Relaxed structures: Pm-3m HoRh(110) on Fm-3m RbCl(100)

4 cells of HoRh(110) on 3 of RbCl(100), with [001] along [001]; the film is strained by +3.0% and −2.9% in the plane and +0.1% along its normal. The learned potential PET-MAD placed the film on the substrate, for up to three pairs of terminations. DFT then relaxed up to 6 Å on each side of the interface, with the rest of the substrate held and the rest of the film rigid, and the same atoms of each slab alone.

The interface (18 Cl, 20 Ho, 18 Rb and 20 Rh atoms), relaxed in r2SCAN+rVV10:
76
Lattice="4.634 4.634 0 -9.268 4.634 0 0 0 43.2" pbc="T T F"
Cl -0.005 0.005 6.979
Rb -2.32 2.321 6.982
Rb 2.314 2.321 6.982
Cl -4.639 4.639 6.979
Cl -0.005 4.639 6.979
Rb -2.32 6.955 6.982
Rb 0.008 0.008 10.239
Cl -2.314 2.325 10.229
Cl 2.32 2.325 10.229
Rb -4.626 4.642 10.239
Rb 0.008 4.642 10.239
Cl -2.314 6.958 10.229
Cl 0 0 13.524
Rb -2.317 2.317 13.524
Rb 2.317 2.317 13.524
Cl -4.634 4.634 13.524
Cl 0 4.634 13.524
Rb -2.317 6.951 13.524
Rb 0 0 16.801
Cl -2.317 2.317 16.801
Cl 2.317 2.317 16.801
Rb -4.634 4.634 16.801
Rb 0 4.634 16.801
Cl -2.317 6.951 16.801
Cl -9.225 4.612 20.049
Cl -0.02 4.668 20.049
Rb -2.303 6.965 20.034
Rb -2.262 2.276 20.121
Cl -4.607 4.634 20.121
Rb 2.3 2.355 20.151
Rb -4.504 4.566 23.307
Rb -0.112 4.777 23.306
Rb -4.482 9.163 23.323
Cl -2.285 6.988 23.411
Cl -2.057 2.099 23.482
Cl 2.109 2.577 23.487
Ho -2.306 7.032 26.296
Ho -1.364 1.454 26.365
Ho 1.36 3.36 26.375
Rh -1.738 4.204 26.686
Ho -4.652 4.747 26.747
Rh -7.554 5.251 26.69
Rh 0.521 6.467 26.69
Rh -5.162 7.648 26.696
Rh -0.002 2.413 28.8
Rh 2.314 4.731 28.801
Ho -2.884 2.981 28.938
Rh -5.813 3.553 28.893
Ho -0.556 5.286 28.858
Rh -3.46 5.911 28.894
Ho -6.394 6.486 28.947
Ho -4.079 8.807 28.862
Ho -1.161 1.256 31.262
Ho 1.156 3.573 31.262
Rh -1.74 4.152 31.262
Ho -4.637 4.731 31.262
Rh -7.533 5.311 31.262
Rh 0.577 6.469 31.262
Ho -2.32 7.048 31.262
Rh -5.216 7.628 31.262
Ho -2.897 2.994 33.676
Ho -0.58 5.311 33.676
Ho -6.372 6.47 33.676
Ho -4.055 8.787 33.676
Rh -0.001 2.413 33.758
Rh -5.793 3.571 33.758
Rh 2.316 4.73 33.758
Rh -3.476 5.888 33.758
Rh -1.736 4.149 35.915
Rh -7.529 5.308 35.915
Rh 0.581 6.466 35.915
Rh -5.212 7.625 35.915
Ho -1.159 1.258 36.135
Ho 1.158 3.575 36.135
Ho -4.635 4.733 36.135
Ho -2.318 7.05 36.135

The strained slab of Pm-3m HoRh(110) alone (20 Ho and 20 Rh atoms), relaxed in r2SCAN+rVV10:
40
Lattice="4.634 4.634 0 -9.268 4.634 0 0 0 23.04" pbc="T T F"
Ho -1.152 1.262 6.744
Ho 1.165 3.579 6.744
Ho -4.627 4.737 6.744
Ho -2.31 7.054 6.744
Rh -1.73 4.155 6.943
Rh -7.523 5.314 6.943
Rh 0.587 6.472 6.943
Rh -5.206 7.63 6.943
Rh 0.006 2.419 9.083
Ho -2.891 2.998 9.146
Rh -5.787 3.577 9.083
Rh 2.322 4.736 9.083
Ho -0.574 5.315 9.146
Rh -3.47 5.894 9.083
Ho -6.366 6.474 9.146
Ho -4.049 8.791 9.146
Ho -1.153 1.26 11.518
Ho 1.164 3.577 11.518
Rh -1.732 4.157 11.518
Ho -4.629 4.736 11.518
Rh -7.525 5.315 11.518
Rh 0.585 6.474 11.518
Ho -2.312 7.053 11.518
Rh -5.208 7.632 11.518
Ho -2.889 2.998 13.932
Ho -0.572 5.316 13.932
Ho -6.364 6.474 13.932
Ho -4.047 8.791 13.932
Rh 0.007 2.417 14.014
Rh -5.785 3.576 14.014
Rh 2.324 4.734 14.014
Rh -3.469 5.893 14.014
Rh -1.728 4.154 16.171
Rh -7.521 5.312 16.171
Rh 0.589 6.471 16.171
Rh -5.204 7.629 16.171
Ho -1.151 1.262 16.391
Ho 1.166 3.579 16.391
Ho -4.627 4.738 16.391
Ho -2.31 7.055 16.391
